Relaxed surfaces of Sc6AsS4 (Cmcm)

Miller indices refer to the conventional cell with roughly a = 3.7 Å, b = 12.0 Å, c = 18.5 Å. A slab's termination, or an adsorbate's site, needn't be the most stable one. Unless it was free, the lattice is the bulk crystal's, which may come from another functional.

A (130) slab (8 As, 32 S and 48 Sc atoms), relaxed in r2SCAN:
88
Lattice="8.1657 0 0 0 18.4331 0 0 0 25.7372" pbc="T T F"
As 4.629 13.825 7.471
Sc 7.276 13.825 7.73
S 8.033 11.465 7.931
S 8.033 16.185 7.931
Sc 2.342 12.302 8.116
Sc 2.342 15.348 8.116
S 3.169 9.919 8.406
S 3.169 17.73 8.406
Sc 5.556 10.937 8.523
Sc 5.556 16.713 8.523
S 6.36 0.767 8.901
S 6.36 8.45 8.901
Sc 0.693 9.299 8.97
Sc 0.693 18.351 8.97
S 1.467 2.348 9.313
S 1.467 6.869 9.313
Sc 3.926 1.586 9.422
Sc 3.926 7.631 9.422
Sc 7.199 2.984 9.849
Sc 7.199 6.233 9.849
As 4.9 4.608 9.873
Sc 2.15 4.608 10.178
Sc 4.948 13.825 10.179
As 2.241 13.825 10.336
Sc 8.064 12.256 10.536
Sc 8.064 15.394 10.536
S 5.611 11.545 10.93
S 5.611 16.105 10.93
Sc 3.098 10.916 10.955
Sc 3.098 16.734 10.955
S 0.697 9.967 11.368
S 0.697 17.682 11.368
Sc 6.38 0.005 11.496
Sc 6.38 9.211 11.496
S 3.895 0.696 11.741
S 3.895 8.52 11.741
Sc 1.519 1.713 11.949
Sc 1.519 7.504 11.949
S 7.171 2.297 12.251
Sc 4.708 3.048 12.346
Sc 4.708 6.168 12.346
S 7.171 6.92 12.251
As 2.448 4.608 12.837
Sc 7.933 4.608 12.759
As 7.834 13.825 12.901
Sc 2.35 13.825 12.979
Sc 5.574 12.265 13.391
Sc 5.574 15.385 13.391
S 3.111 11.513 13.486
S 3.111 16.137 13.486
Sc 0.597 10.929 13.788
Sc 0.597 16.721 13.788
S 6.387 9.913 13.996
S 6.387 17.737 13.996
Sc 3.902 9.222 14.241
Sc 3.902 18.428 14.241
S 1.419 0.751 14.37
S 1.419 8.466 14.37
Sc 7.184 1.699 14.782
S 4.672 2.329 14.807
S 4.672 6.888 14.807
Sc 7.184 7.517 14.782
Sc 2.218 3.039 15.201
Sc 2.218 6.177 15.201
As 8.041 4.608 15.401
Sc 5.335 4.608 15.558
Sc 8.133 13.825 15.559
Sc 3.083 12.2 15.888
As 5.382 13.825 15.864
Sc 3.083 15.449 15.888
Sc 6.356 10.802 16.315
Sc 6.356 16.847 16.315
S 0.649 11.565 16.425
S 0.649 16.085 16.425
Sc 1.424 0.082 16.767
Sc 1.424 9.134 16.767
S 3.923 9.983 16.836
S 3.923 17.667 16.836
Sc 4.726 1.72 17.214
Sc 4.726 7.496 17.214
S 7.113 0.703 17.331
S 7.113 8.514 17.331
Sc 7.94 3.086 17.621
Sc 7.94 6.131 17.621
S 2.249 2.248 17.806
S 2.249 6.968 17.806
Sc 3.006 4.608 18.007
As 5.653 4.608 18.266

A (025) slab (8 As, 32 S and 48 Sc atoms), relaxed in r2SCAN with the first 35 atoms held:
88
Lattice="3.6793 0 0 1.8397 35.2884 0 0 0 27.5108" pbc="T T F"
S 3.679 20.202 11.559
As 3.679 16.362 11.892
Sc 1.84 21.975 11.917
S 3.679 23.834 11.926
S 3.679 3.353 12.046
S 1.84 6.509 12.122
S 3.679 9.523 12.245
Sc 1.84 25.66 12.184
S 1.84 12.678 12.321
S 3.679 27.486 12.441
Sc 1.84 29.345 12.45
As 3.679 34.957 12.475
S 3.679 31.118 12.808
Sc 1.84 32.898 13.056
Sc 3.679 1.338 13.497
Sc 1.84 4.383 13.52
Sc 3.679 13.802 13.737
Sc 3.679 7.361 13.773
Sc 1.84 10.582 13.755
Sc 1.84 16.781 13.991
Sc 3.679 19.825 14.014
Sc 3.679 23.554 14.455
S 1.84 25.334 14.703
As 1.84 21.494 15.036
Sc 3.679 27.107 15.061
S 1.84 28.966 15.07
S 1.84 8.485 15.19
S 3.679 11.64 15.265
Sc 3.679 30.792 15.327
S 1.84 14.655 15.389
S 3.679 17.81 15.464
As 3.679 4.801 15.618
S 1.84 32.618 15.585
Sc 3.679 34.477 15.594
S 3.679 0.961 15.952
Sc 1.84 0.504 7.672
Sc 3.679 3.341 7.655
Sc 1.84 6.683 7.723
Sc 3.679 9.642 7.77
S 1.84 15.117 8.148
Sc 3.679 13.365 8.292
S 1.84 18.655 8.647
S 3.679 33.541 8.782
As 1.84 11.268 8.875
S 1.84 4.467 9.02
Sc 3.679 16.778 9.031
S 3.679 1.328 9.122
Sc 3.679 20.405 9.145
S 1.84 22.284 9.072
S 3.679 7.589 9.173
S 1.84 25.92 9.441
Sc 3.679 24.08 9.528
As 1.84 29.658 9.721
Sc 3.679 27.737 9.926
Sc 3.679 31.5 10.278
Sc 1.84 34.451 10.331
Sc 1.84 2.336 10.542
Sc 1.84 8.771 10.517
Sc 3.679 5.453 10.569
Sc 1.84 14.676 10.756
Sc 3.679 11.652 10.879
Sc 1.84 18.384 11.261
Sc 1.84 2.776 16.241
Sc 3.679 9.511 16.631
Sc 1.84 6.492 16.756
Sc 3.679 15.697 16.924
Sc 1.84 12.38 17.003
Sc 1.84 18.833 16.969
Sc 1.84 25.001 17.235
Sc 3.679 21.997 17.337
Sc 1.84 28.746 17.586
As 3.679 26.842 17.789
Sc 1.84 32.384 17.984
S 3.679 30.553 18.07
Sc 3.679 0.763 18.367
S 3.679 13.566 18.359
S 1.84 16.692 18.385
S 3.679 34.175 18.438
Sc 3.679 4.386 18.475
S 3.679 19.766 18.505
As 1.84 9.895 18.632
S 1.84 23.011 18.643
S 1.84 2.512 18.859
Sc 3.679 7.796 19.216
S 1.84 6.043 19.36
Sc 3.679 11.504 19.742
Sc 1.84 14.572 19.785
Sc 3.679 17.607 19.764

A (012) slab (6 As, 24 S and 36 Sc atoms), relaxed in r2SCAN:
66
Lattice="3.6793 0 0 0 30.3199 0 0 0 27.7813" pbc="T T F"
Sc 0 0.686 7.608
Sc 1.84 3.568 7.864
S 0 28.603 8.559
Sc 1.84 7.271 8.76
S 0 9.039 8.792
S 1.84 1.418 9.089
As 0 5.116 9.112
S 0 12.517 9.679
Sc 1.84 10.601 9.846
Sc 0 26.511 10.008
Sc 1.84 29.466 10.198
Sc 1.84 14.196 10.404
Sc 0 2.449 10.52
S 0 16.068 10.506
Sc 1.84 5.32 11.162
Sc 1.84 17.795 11.22
S 0 19.625 11.195
Sc 0 8.344 11.334
S 1.84 27.277 11.455
As 0 23.4 11.657
S 0 0.07 11.843
Sc 1.84 21.436 11.751
Sc 0 11.946 12.225
S 1.84 3.051 12.305
As 1.84 9.868 12.643
Sc 1.84 25.033 12.576
S 0 6.227 12.703
S 1.84 13.702 12.795
Sc 0 28.104 13.002
Sc 0 15.476 13.189
Sc 1.84 0.731 13.573
S 1.84 17.283 13.614
Sc 0 3.953 13.891
Sc 0 19.113 13.891
Sc 1.84 7.176 14.209
S 1.84 20.944 14.167
Sc 0 22.75 14.592
Sc 0 10.123 14.779
S 1.84 24.525 14.986
S 0 1.68 15.078
As 1.84 28.359 15.138
Sc 1.84 13.194 15.205
S 1.84 4.856 15.477
Sc 0 26.28 15.556
S 0 7.837 15.938
Sc 1.84 16.791 16.03
As 0 14.826 16.125
S 1.84 10.95 16.326
Sc 0 29.883 16.447
Sc 1.84 2.586 16.619
S 0 18.602 16.586
Sc 1.84 20.432 16.562
Sc 0 5.458 17.261
S 0 22.158 17.276
Sc 1.84 24.03 17.378
Sc 1.84 8.76 17.583
Sc 0 11.716 17.774
Sc 1.84 27.626 17.936
S 0 25.71 18.102
As 0 2.791 18.669
S 1.84 6.489 18.692
Sc 1.84 0.636 19.021
S 0 29.188 18.989
S 0 9.624 19.222
Sc 1.84 4.339 19.917
Sc 0 7.22 20.173

A (131) slab (8 As, 32 S and 48 Sc atoms), relaxed in r2SCAN with the first 31 atoms held:
88
Lattice="8.1657 0 0 2.4867 18.6315 0 0 0 26.332" pbc="T T F"
S 3.196 16.357 11.192
Sc 8.871 17.053 11.509
S 6.381 17.748 11.826
Sc 1.479 0.029 12.245
As 2.225 12.291 12.217
Sc 4.911 12.296 12.185
Sc 8.077 10.682 12.358
S 7.15 0.613 12.541
S 5.619 9.936 12.494
Sc 3.124 9.291 12.609
S 8.875 8.297 12.747
Sc 8.077 13.791 12.816
Sc 4.692 1.289 12.885
Sc 6.384 7.54 12.85
S 3.894 6.782 12.954
Sc 1.479 5.788 13.092
S 7.15 5.144 13.207
S 5.619 14.467 13.16
Sc 4.692 4.397 13.342
As 2.378 2.789 13.484
Sc 7.858 2.784 13.516
Sc 3.124 15.051 13.456
S 8.875 15.962 13.875
Sc 6.384 16.658 14.192
S 3.894 17.354 14.509
Sc 2.424 11.901 14.867
As 7.904 11.896 14.9
Sc 9.645 18.266 14.927
Sc 5.59 10.287 15.041
S 4.663 0.218 15.223
S 3.133 9.541 15.177
S 2.392 15.233 7.707
Sc 4.823 14.459 7.982
Sc 8.11 15.857 8.33
S 5.689 16.816 8.309
Sc 3.234 17.333 8.941
S 8.881 18.191 9.041
As 4.577 12.115 9.274
Sc 3.947 0.298 9.647
S 7.983 10.269 9.622
S 1.48 1.059 9.694
Sc 7.177 12.681 9.651
S 3.118 8.597 9.928
Sc 2.271 10.935 9.858
Sc 5.511 9.616 10.037
S 6.327 7.1 10.127
Sc 2.478 14.159 10.119
Sc 7.198 1.625 10.291
Sc 8.8 7.935 10.31
S 1.446 5.504 10.363
S 8.152 14.821 10.54
As 4.882 3.176 10.594
Sc 3.908 6.219 10.556
Sc 7.183 4.792 10.756
Sc 5.652 15.603 10.781
Sc 2.138 3.159 10.869
Sc 8.765 8.98 15.307
S 6.395 7.862 15.39
Sc 3.903 7.142 15.522
Sc 2.209 0.893 15.606
S 1.406 6.404 15.592
Sc 5.595 13.377 15.609
S 4.658 4.762 15.822
Sc 7.185 5.352 15.83
S 3.144 14.068 15.923
As 8.041 2.397 16.092
Sc 2.2 3.987 16.065
Sc 8.848 14.752 16.101
Sc 5.332 2.395 16.225
S 6.405 15.532 16.665
Sc 3.917 16.346 16.757
Sc 7.923 11.4 17.428
S 9.606 16.904 17.378
Sc 7.204 17.88 17.47
Sc 3.077 9.81 17.613
As 5.357 11.128 17.674
Sc 6.347 8.433 17.799
Sc 1.399 6.689 18.048
Sc 7.937 0.572 18.054
S 8.809 9.161 18.107
S 4.725 18.36 18.093
S 3.911 7.515 18.209
Sc 4.708 5.011 18.268
Sc 7.928 3.599 18.496
S 7.097 5.99 18.507
Sc 2.991 2.035 18.635
S 2.232 4.402 18.767
As 5.639 1.96 18.902

A (132) slab (8 As, 32 S and 48 Sc atoms), relaxed in r2SCAN:
88
Lattice="8.1657 0 0 -3.1922 19.2144 0 0 0 26.2304" pbc="T T F"
S 2.37 14.036 7.814
Sc 4.773 13.207 8.004
Sc -0.053 14.599 8.506
S -2.512 15.484 8.611
As 4.57 10.68 8.748
S -0.206 8.845 8.877
S 1.445 4.005 9.041
S 3.1 7.154 9.031
S 6.33 5.626 9.068
As 4.886 2.035 9.226
Sc 5.501 8.152 9.25
Sc 2.245 9.491 9.21
Sc -1.006 11.27 9.308
Sc 3.191 15.945 9.344
Sc 3.913 4.669 9.419
Sc 0.623 6.445 9.352
Sc 2.318 1.684 9.492
Sc 7.187 3.285 9.474
S 0.697 16.795 9.536
Sc 2.43 12.636 10.065
Sc -1.783 17.435 10.067
S 3.944 18.144 10.426
S -0.04 13.257 10.538
Sc 1.492 18.844 10.859
Sc 5.676 14.045 10.968
S 3.17 14.624 11.43
Sc -0.151 8.952 11.582
Sc 4.935 10.636 11.607
Sc 3.025 7.597 11.728
S 5.542 8.176 11.725
Sc 7.93 0.896 11.796
Sc 1.542 3.882 11.827
Sc 6.362 5.749 11.774
S 0.67 6.506 11.83
As 2.228 10.391 11.769
Sc 0.712 15.347 11.797
S 7.197 3.316 11.948
S 3.88 5.02 11.874
As 2.468 1.14 12.019
Sc 4.725 2.603 11.959
S -1.76 16.096 12.233
Sc -0.093 11.929 12.636
Sc 3.899 16.718 12.647
S 5.612 12.549 13.144
S 1.478 17.46 13.087
Sc 3.191 13.291 13.583
Sc -0.983 18.08 13.595
S 0.684 13.913 13.997
As -0.351 9.655 14.212
S 3.085 7.479 14.282
Sc 5.557 8.192 14.272
S 1.446 4.289 14.4
S 6.402 5.775 14.356
Sc 0.575 6.913 14.403
Sc 2.352 9.899 14.434
Sc -1.787 14.662 14.433
As 8.054 0.404 14.461
S 4.74 2.619 14.505
Sc 7.257 3.198 14.502
Sc 3.92 5.046 14.456
Sc 5.347 0.159 14.623
Sc 2.268 1.843 14.649
S 3.92 15.386 14.8
Sc 1.414 15.964 15.263
Sc 5.597 11.165 15.372
S -1.036 16.752 15.693
S 3.146 11.865 15.804
Sc 0.707 12.574 16.163
Sc 4.66 17.373 16.166
Sc -0.202 9.111 16.739
S -1.772 13.215 16.694
Sc 6.369 6.126 16.812
Sc 3.095 7.51 16.756
Sc 1.493 4.35 16.879
Sc 3.899 14.064 16.886
Sc -0.07 18.739 16.922
Sc -0.128 1.304 17.021
Sc 4.781 2.643 16.981
As 5.396 8.76 17.005
S 7.182 3.641 17.2
S 3.952 5.169 17.162
S 0.671 6.789 17.189
S 2.323 1.95 17.353
As 5.712 0.115 17.482
S 1.436 14.525 17.62
Sc -1.023 15.41 17.725
Sc 2.317 16.802 18.226
S 4.72 15.973 18.416

A (134) slab (10 As, 40 S and 60 Sc atoms), relaxed in r2SCAN:
110
Lattice="8.1657 0 0 1.7813 21.3877 0 0 0 30.036" pbc="T T F"
S 0.662 1.652 7.543
Sc 6.575 2.123 8.339
S 4.902 20.493 8.656
Sc 1.519 3.249 9.22
As 4.281 3.559 9.173
Sc 2.674 21.359 9.523
S 0.837 5.627 9.601
S 6.485 0.125 9.758
Sc 6.57 4.887 9.841
S 5.697 7.248 9.991
Sc 3.304 6.251 10.076
Sc 4.055 0.709 10.344
S 2.481 8.719 10.311
Sc 4.887 18.802 10.449
Sc 8.193 7.908 10.484
S 7.351 10.31 10.658
Sc 4.853 9.582 10.867
S 2.456 19.114 10.874
Sc 1.645 10.929 11.203
As 3.96 12.34 11.285
As 1.776 1.808 11.485
Sc 7.229 1.86 11.572
Sc 6.6 12.46 11.632
Sc 7.465 16.234 11.612
Sc 8.371 19.986 11.807
S 4.977 16.688 11.947
Sc 4.078 3.462 11.97
S 6.532 4.185 12.222
Sc 0.791 5.061 12.233
S 5.815 20.273 12.174
S 3.238 5.773 12.516
Sc 5.706 6.575 12.609
Sc 1.656 13.75 12.566
Sc 2.54 17.271 12.659
Sc 3.33 20.741 12.732
S 8.159 7.372 12.902
Sc 2.454 8.167 12.967
S 7.346 14.295 13.158
S 4.901 8.921 13.257
Sc 7.355 9.731 13.313
S 8.218 17.841 13.289
As 7.418 0.426 13.844
Sc 4.223 11.282 13.781
Sc 4.945 14.891 13.816
Sc 4.718 0.525 13.884
As 1.502 11.355 13.922
Sc 5.779 18.425 13.956
Sc 1.533 2.062 14.322
S 2.464 15.31 14.376
S 3.979 2.811 14.499
S 3.31 18.824 14.487
Sc 6.406 3.644 14.69
S 0.725 4.381 14.803
Sc 7.296 12.42 14.941
Sc 3.192 5.193 15.018
Sc 8.166 15.887 15.018
Sc 9.036 19.353 15.095
S 5.659 6.004 15.233
Sc 8.144 6.742 15.346
S 2.406 7.574 15.537
S 4.855 12.95 15.549
Sc 4.852 8.323 15.714
S 5.702 16.463 15.66
Sc 2.386 13.348 16.08
As 6.663 20.419 16.114
Sc 1.666 9.861 16.152
As 7.132 9.959 16.192
Sc 3.221 16.882 16.22
Sc 3.943 20.492 16.255
Sc 7.195 0.655 16.723
S 8.113 13.932 16.747
S 1.483 1.465 16.779
S 8.985 17.478 16.878
Sc 3.93 2.219 17.069
S 6.391 3.013 17.134
Sc 4.835 11.032 17.304
Sc 0.679 3.811 17.427
Sc 5.626 14.502 17.377
S 3.146 4.613 17.52
Sc 6.51 18.023 17.47
Sc 5.593 5.324 17.803
S 8.018 6.2 17.814
S 2.35 11.5 17.862
Sc 2.306 6.924 18.066
S 3.188 15.086 18.089
Sc 7.961 11.787 18.229
Sc 8.867 15.539 18.424
Sc 9.732 19.313 18.404
Sc 7.321 8.526 18.464
As 4.608 8.577 18.551
As 4.206 19.433 18.751
Sc 6.52 20.845 18.832
Sc 1.531 0.803 19.169
S 5.71 12.66 19.162
S 7.199 0.075 19.378
Sc 6.357 2.478 19.552
Sc 3.279 12.971 19.587
S 3.904 1.667 19.725
Sc 2.329 9.677 19.692
S 0.688 3.138 20.045
Sc 3.08 4.135 19.96
Sc 7.98 5.499 20.195
S 8.065 10.261 20.278
S 5.547 4.758 20.435
Sc 5.492 10.415 20.513
Sc 4.866 7.137 20.816
As 2.103 6.826 20.863
S 3.264 11.28 21.38
Sc 7.975 8.263 21.697
S 5.723 8.734 22.493

A (025) slab (8 As, 32 S and 48 Sc atoms), relaxed in r2SCAN with the first 36 atoms held:
88
Lattice="3.6793 0 0 1.8397 35.2884 0 0 0 27.2572" pbc="T T F"
Sc 1.84 18.422 11.312
S 3.679 20.202 11.559
As 3.679 16.362 11.892
Sc 1.84 21.975 11.917
S 3.679 23.834 11.926
S 3.679 3.353 12.046
S 1.84 6.509 12.122
S 3.679 9.523 12.245
Sc 1.84 25.66 12.184
S 1.84 12.678 12.321
S 3.679 27.486 12.441
Sc 1.84 29.345 12.45
As 3.679 34.957 12.475
S 3.679 31.118 12.808
Sc 1.84 32.898 13.056
Sc 3.679 1.338 13.497
Sc 1.84 4.383 13.52
Sc 3.679 13.802 13.737
Sc 3.679 7.361 13.773
Sc 1.84 10.582 13.755
Sc 1.84 16.781 13.991
Sc 3.679 19.825 14.014
Sc 3.679 23.554 14.455
S 1.84 25.334 14.703
As 1.84 21.494 15.036
Sc 3.679 27.107 15.061
S 1.84 28.966 15.07
S 1.84 8.485 15.19
S 3.679 11.64 15.265
Sc 3.679 30.792 15.327
S 1.84 14.655 15.389
S 3.679 17.81 15.464
As 3.679 4.801 15.618
S 1.84 32.618 15.585
Sc 3.679 34.477 15.594
S 3.679 0.961 15.952
Sc 1.84 0.471 7.587
Sc 3.679 3.345 7.629
Sc 1.84 6.663 7.724
Sc 3.679 9.64 7.773
Sc 1.84 32.019 7.918
S 1.84 15.133 8.167
Sc 3.679 13.375 8.302
S 1.84 18.669 8.681
S 3.679 33.496 8.755
As 1.84 11.268 8.872
S 1.84 4.453 9.025
Sc 3.679 16.794 9.05
S 3.679 1.311 9.08
Sc 3.679 20.427 9.149
S 1.84 22.308 9.068
S 3.679 7.581 9.167
S 1.84 25.952 9.445
Sc 3.679 24.113 9.529
As 1.84 29.726 9.595
Sc 3.679 27.764 9.919
Sc 1.84 34.436 10.325
Sc 3.679 31.501 10.39
Sc 1.84 2.323 10.532
Sc 1.84 8.764 10.516
Sc 3.679 5.453 10.57
Sc 1.84 14.679 10.768
Sc 3.679 11.655 10.879
Sc 1.84 2.775 16.24
Sc 3.679 9.5 16.627
Sc 1.84 6.489 16.749
Sc 3.679 15.668 16.936
Sc 1.84 12.412 16.95
Sc 1.84 18.7 17.151
Sc 1.84 25.028 17.241
Sc 3.679 22.007 17.346
Sc 1.84 28.755 17.588
As 3.679 26.86 17.791
Sc 1.84 32.396 17.986
S 3.679 30.563 18.069
S 3.679 13.524 18.294
Sc 3.679 0.768 18.366
S 3.679 19.795 18.386
S 3.679 34.183 18.439
Sc 3.679 4.386 18.475
S 1.84 16.572 18.513
As 1.84 9.892 18.64
S 1.84 23.036 18.636
S 1.84 2.515 18.858
Sc 3.679 7.796 19.212
S 1.84 6.043 19.353
Sc 1.84 14.352 19.725
Sc 3.679 11.524 19.755

A (134) slab (10 As, 40 S and 60 Sc atoms), relaxed in r2SCAN:
110
Lattice="8.1657 0 0 1.7813 21.3877 0 0 0 27.8114" pbc="T T F"
S 4.749 20.574 7.479
As 4.222 3.581 8.15
S 0.733 5.654 8.369
Sc 1.632 3.333 8.46
S 6.516 0.183 8.599
Sc 2.621 21.296 8.566
Sc 6.505 4.81 8.704
S 5.613 7.158 8.868
Sc 3.201 6.164 8.984
Sc 4.109 0.764 9.099
S 2.396 8.643 9.209
Sc 8.079 7.881 9.343
Sc 4.851 18.819 9.254
S 7.253 10.316 9.499
Sc 4.115 14.755 9.599
Sc 4.793 9.526 9.689
S 1.698 15.523 9.687
As 3.853 12.119 9.818
S 2.453 19.131 9.819
Sc 1.538 10.841 9.965
Sc 7.249 1.885 10.371
Sc 7.422 15.988 10.408
As 1.844 1.664 10.468
Sc 6.456 12.544 10.478
Sc 8.382 20.064 10.685
S 4.978 16.754 10.843
Sc 3.989 3.49 10.875
S 5.808 20.267 10.982
S 6.466 4.19 11.109
Sc 0.755 5.043 11.05
S 3.183 5.833 11.45
Sc 5.635 6.586 11.514
Sc 1.732 13.671 11.507
Sc 2.532 17.2 11.534
Sc 3.296 20.696 11.689
S 8.108 7.363 11.771
Sc 2.368 8.285 11.907
S 4.85 8.955 12.106
S 7.431 14.201 12.116
S 8.185 17.791 12.078
Sc 7.3 9.75 12.158
Sc 4.223 11.362 12.55
Sc 4.663 0.508 12.742
As 7.378 0.503 12.732
As 1.512 11.099 12.672
Sc 4.994 14.914 12.698
Sc 5.716 18.367 12.703
Sc 1.523 2.041 13.264
S 2.458 15.27 13.305
S 3.97 2.808 13.383
S 3.287 18.82 13.414
Sc 6.414 3.588 13.563
S 0.72 4.395 13.673
Sc 3.192 5.193 13.906
Sc 7.344 12.389 13.881
Sc 8.166 15.887 13.906
Sc 8.987 19.384 13.931
S 5.664 5.991 14.139
Sc 8.136 6.798 14.249
S 2.415 7.578 14.429
S 4.878 12.953 14.398
Sc 4.862 8.344 14.547
S 5.707 16.504 14.507
Sc 1.721 9.878 15.069
As 7.173 9.883 15.079
Sc 2.45 13.406 15.108
Sc 3.172 16.859 15.114
As 6.654 20.675 15.139
Sc 3.943 20.411 15.262
Sc 7.25 0.636 15.654
S 1.535 1.431 15.706
S 8.147 13.983 15.733
S 8.9 17.572 15.695
Sc 4.017 2.101 15.904
S 6.442 3.022 16.04
Sc 4.87 11.077 16.123
Sc 0.749 3.799 16.297
Sc 5.634 14.574 16.278
Sc 6.434 18.102 16.304
S 3.201 4.553 16.361
S 8.084 6.195 16.702
Sc 5.629 5.342 16.761
S 2.357 11.506 16.829
Sc 2.395 6.895 16.936
S 3.188 15.02 16.968
Sc 7.95 11.71 17.126
As 4.54 8.722 17.344
Sc 1.71 19.229 17.333
Sc 7.302 8.501 17.441
Sc 8.91 15.785 17.403
Sc 6.627 20.932 17.846
S 5.712 12.642 17.992
As 4.313 19.655 17.994
Sc 1.592 0.86 18.122
S 6.468 16.251 18.125
Sc 4.05 17.019 18.213
S 7.297 0.07 18.312
Sc 6.471 2.505 18.468
S 3.989 1.742 18.602
Sc 3.315 12.955 18.558
Sc 2.275 9.622 18.713
Sc 3.184 4.222 18.828
S 0.771 3.227 18.943
Sc 8.045 5.576 19.107
S 8.034 10.203 19.212
Sc 5.545 10.478 19.246
S 5.651 4.731 19.442
Sc 4.752 7.052 19.351
As 2.163 6.804 19.661
S 3.417 11.199 20.333

A (013) slab (8 As, 32 S and 48 Sc atoms), relaxed in r2SCAN with the first 40 atoms held:
88
Lattice="3.6793 0 0 0 40.5424 0 0 0 25.7349" pbc="T T F"
Sc 0 21.126 11.04
As 1.84 0.911 11.069
Sc 0 15.1 11.232
Sc 0 24.878 11.191
Sc 1.84 18.089 11.253
S 1.84 26.672 11.3
S 1.84 30.321 11.384
Sc 1.84 11.89 11.499
Sc 0 28.467 11.519
Sc 0 32.162 11.499
Sc 0 35.856 11.479
S 1.84 34.002 11.614
Sc 1.84 5.692 11.745
S 1.84 37.651 11.699
Sc 0 8.681 11.767
Sc 0 39.445 11.807
As 1.84 22.87 11.93
Sc 0 2.655 11.959
S 0 19.229 12.643
S 1.84 16.078 12.812
S 0 13.063 12.923
S 1.84 9.912 13.092
As 0 6.271 13.805
Sc 1.84 26.486 13.776
Sc 1.84 30.238 13.927
Sc 1.84 20.46 13.968
Sc 0 23.449 13.99
S 0 32.032 14.036
S 0 35.681 14.121
Sc 1.84 0.674 14.216
Sc 0 17.251 14.236
Sc 1.84 37.522 14.236
Sc 1.84 33.827 14.256
S 0 2.469 14.435
S 0 39.362 14.351
Sc 1.84 4.263 14.544
Sc 0 11.052 14.481
Sc 1.84 14.041 14.503
Sc 1.84 8.015 14.695
As 0 28.23 14.666
S 0 2.432 7.606
S 1.84 39.644 7.576
Sc 1.84 15.797 8.344
S 0 21.338 8.393
Sc 0 12.808 8.555
Sc 1.84 19.599 8.623
S 0 24.901 8.558
Sc 1.84 9.624 8.728
S 0 28.549 8.657
S 0 32.188 8.746
As 0 35.905 8.74
Sc 0 0.232 8.77
Sc 0 6.617 8.88
Sc 1.84 26.691 8.879
Sc 1.84 3.295 9.003
Sc 1.84 30.373 8.973
Sc 1.84 23.071 9.083
Sc 1.84 34.022 9.086
Sc 1.84 37.778 9.145
As 0 17.498 9.314
S 1.84 13.879 9.907
S 0 10.74 10.08
S 0 4.562 10.346
S 1.84 7.666 10.265
S 1.84 24.58 15.389
S 0 21.475 15.47
S 1.84 18.401 15.655
S 0 15.262 15.828
As 1.84 11.643 16.421
Sc 0 31.906 16.59
Sc 0 35.662 16.649
Sc 0 6.07 16.652
Sc 0 25.846 16.732
Sc 0 39.311 16.762
Sc 0 2.45 16.856
Sc 1.84 22.524 16.855
Sc 0 19.517 17.007
Sc 1.84 28.909 16.965
As 1.84 33.779 16.994
S 1.84 37.495 16.989
S 1.84 0.592 17.077
Sc 0 9.542 17.112
S 1.84 4.24 17.177
Sc 1.84 16.333 17.179
S 1.84 7.803 17.341
Sc 0 13.344 17.391
S 1.84 26.709 18.129
S 0 30.039 18.159

A (135) slab (10 As, 40 S and 60 Sc atoms), relaxed in r2SCAN with the first 48 atoms held:
110
Lattice="8.1657 0 0 -3.8977 22.8826 0 0 0 27.9767" pbc="T T F"
Sc 0.774 4.158 11.697
Sc -1.473 11.937 11.763
As 4.006 11.918 11.789
S 2.483 18.528 11.819
S 3.189 5.1 12.041
Sc -0.774 15.381 11.993
Sc 5.679 5.818 12.305
S 0.003 6.535 12.569
Sc 0.068 19.137 12.616
S 4.977 15.99 12.791
Sc 0.768 22.581 12.847
As 3.454 22.6 12.82
Sc 2.419 7.478 12.913
Sc 1.692 12.962 13.021
S 4.914 8.101 13.113
S -2.427 19.514 13.151
Sc -0.794 8.824 13.344
Sc 2.487 16.456 13.397
Sc 1.5 1.205 13.45
S -0.765 13.397 13.642
S 3.957 1.928 13.681
Sc 3.281 19.95 13.773
Sc 6.453 2.551 13.881
Sc 4.206 10.33 13.947
As 1.52 10.311 13.973
S -0.003 16.921 14.003
S 0.702 3.493 14.225
Sc 4.905 13.774 14.178
Sc 3.192 4.211 14.489
S 5.682 4.928 14.753
Sc -2.419 17.53 14.801
S 2.49 14.383 14.975
Sc -1.719 20.974 15.031
As 0.967 20.993 15.005
Sc -0.068 5.871 15.097
Sc -0.794 11.355 15.206
S 2.427 6.494 15.298
S 3.252 17.907 15.336
Sc 4.885 7.217 15.528
Sc 0 14.849 15.581
Sc 3.281 22.481 15.634
S 4.914 11.79 15.827
S 1.471 0.321 15.865
Sc 0.794 18.343 15.957
Sc 3.966 0.944 16.066
Sc 1.719 8.724 16.131
As -0.967 8.704 16.158
S -2.49 15.314 16.188
S -0.922 21.712 7.481
As 4.256 3.259 8.567
Sc -3.063 22.339 8.605
S 2.603 22.63 8.661
Sc 1.673 2.953 8.772
S 0.796 5.252 9.073
Sc -0.83 19.817 9.133
Sc 4.086 0.272 9.231
Sc 6.547 4.406 9.264
S -3.257 20.051 9.628
Sc 3.262 5.759 9.664
S 5.699 6.726 9.736
Sc 1.708 17.073 10.074
S 2.507 8.228 10.215
Sc 0.029 7.4 10.251
S -0.739 17.532 10.434
Sc 7.213 1.277 10.58
Sc 2.661 20.902 10.573
As 1.797 1.147 10.662
S -0.786 9.76 10.728
Sc 4.921 8.938 10.82
Sc 4.164 14.515 10.968
S 0.109 21.135 10.956
Sc 5.006 18.049 11.217
Sc 4.011 2.823 11.264
Sc 1.678 10.331 11.29
S 1.676 14.936 11.32
S 6.467 3.499 11.56
Sc -2.396 21.521 11.619
Sc 2.341 11.978 16.204
S 6.383 1.923 16.383
Sc 0.72 2.578 16.715
S 3.199 3.309 16.867
Sc 3.256 15.95 16.853
Sc 4.132 19.46 17.094
S 0.079 12.785 17.179
Sc 5.555 4.28 17.406
S -0.11 4.897 17.416
Sc 4.855 9.833 17.474
S 0.809 16.346 17.605
As -1.413 19.735 17.591
Sc 2.355 5.549 17.692
Sc 5.831 13.141 17.672
Sc 0.897 21.063 17.717
Sc -1.625 17.054 17.795
S 2.414 10.223 18.143
As 4.589 7.094 18.207
S 3.351 21.573 18.241
Sc -2.338 22.33 18.172
Sc -0.142 10.436 18.331
Sc -0.82 7.131 18.391
S 3.951 0.277 18.745
Sc 6.421 1.069 18.711
S 0.737 1.704 19.277
Sc 3.157 2.718 19.285
S 5.804 11.288 19.275
Sc 2.191 8.019 19.487
Sc -0.121 4.021 19.724
S 5.623 3.181 19.938
Sc 4.719 5.459 20.233
S -0.072 8.669 20.172
As 2.153 5.193 20.434
